Relaxed surfaces of MoNb4As4 (I4/m)

Miller indices refer to the conventional cell with roughly a = 9.7 Å, c = 3.4 Å. A slab's termination, or an adsorbate's site, needn't be the most stable one. Unless it was free, the lattice is the bulk crystal's, which may come from another functional.

A (110) slab (8 As, 2 Mo and 8 Nb atoms), relaxed in PBEsol:
18
Lattice="3.4143 0 0 1.7071 6.8784 0 0 0 26.2991" pbc="T T F"
As 1.707 5.318 7.396
Nb 1.707 0.394 7.676
As 3.414 2.314 8.1
Nb 3.414 4.608 9.263
Mo 1.707 6.847 9.68
Nb 1.707 2.203 10.15
As 1.707 4.559 11.296
Nb 3.414 6.419 11.938
As 3.414 1.569 12.009
As 3.414 5.31 14.29
Nb 3.414 0.46 14.361
As 1.707 2.32 15.004
Nb 1.707 4.675 16.149
Mo 1.707 0.032 16.619
Nb 3.414 2.27 17.036
As 3.414 4.565 18.199
Nb 1.707 6.484 18.623
As 1.707 1.56 18.903

A (210) slab (20 As, 5 Mo and 20 Nb atoms), relaxed in PBEsol:
45
Lattice="3.4143 0 0 0 21.7515 0 0 0 27.9524" pbc="T T F"
As 1.707 21.517 7.522
Nb 0 19.545 7.607
As 1.707 17.591 7.893
Nb 0 0.02 9.485
As 0 14.847 9.469
Nb 1.707 12.876 9.653
Mo 1.707 19.684 9.679
Nb 0 17.399 9.891
As 0 10.922 9.969
As 1.707 0.171 11.444
Nb 1.707 15.342 11.458
As 1.707 8.197 11.64
Mo 0 13.061 11.686
Nb 0 6.243 11.898
As 1.707 17.941 11.853
Nb 0 19.912 11.934
Nb 1.707 10.768 11.956
As 1.707 4.329 12.343
As 0 15.278 13.424
Nb 0 8.765 13.613
As 0 11.359 13.887
Mo 1.707 6.525 13.976
Nb 1.707 13.318 13.955
Nb 1.707 21.484 13.997
As 0 1.692 14.065
Nb 0 4.286 14.34
As 0 19.524 14.529
As 1.707 8.722 15.609
Nb 1.707 2.283 15.996
Nb 0 14.89 16.018
Nb 0 6.808 16.055
As 1.707 16.861 16.099
As 1.707 4.854 16.312
Mo 0 21.741 16.267
As 1.707 12.88 16.509
Nb 1.707 19.46 16.494
As 0 2.129 17.984
Nb 0 17.404 18.061
Nb 1.707 0.175 18.3
Mo 1.707 15.119 18.273
Nb 0 13.03 18.467
As 0 19.955 18.483
As 1.707 17.211 20.06
Nb 0 15.258 20.345
As 1.707 13.285 20.431

A (120) slab (20 As, 5 Mo and 20 Nb atoms), relaxed in PBEsol:
45
Lattice="3.4143 0 0 0 21.7515 0 0 0 28.8846" pbc="T T F"
As 0 20.913 7.388
Nb 1.707 0.93 8.279
Nb 1.707 19.879 9.074
As 0 2.638 9.258
As 1.707 5.771 9.53
Mo 0 21.672 10.113
Nb 0 7.541 10.418
As 0 19.007 10.85
Nb 0 4.498 11.066
Nb 1.707 1.911 11.191
As 1.707 9.244 11.432
As 0 12.38 11.791
Nb 1.707 20.568 12.112
Mo 1.707 6.508 12.174
Nb 1.707 14.141 12.652
As 0 0.736 12.786
As 1.707 3.83 12.98
Nb 0 8.488 13.336
Nb 1.707 11.079 13.296
As 0 15.813 13.676
As 1.707 18.809 14.003
Nb 0 5.394 14.181
Mo 0 13.051 14.442
Nb 0 20.708 14.704
As 1.707 7.293 14.881
As 0 10.289 15.209
Nb 0 17.614 15.549
Nb 1.707 15.023 15.589
As 1.707 0.521 15.904
As 0 3.615 16.099
Nb 1.707 11.961 16.232
Mo 1.707 19.593 16.71
Nb 1.707 5.534 16.773
As 0 13.721 17.094
As 1.707 16.858 17.453
Nb 1.707 2.439 17.693
Nb 0 21.604 17.819
As 0 7.095 18.035
Nb 0 18.561 18.467
Mo 0 4.43 18.772
As 1.707 20.331 19.355
As 0 1.713 19.627
Nb 1.707 6.222 19.811
Nb 1.707 3.42 20.605
As 0 5.189 21.496
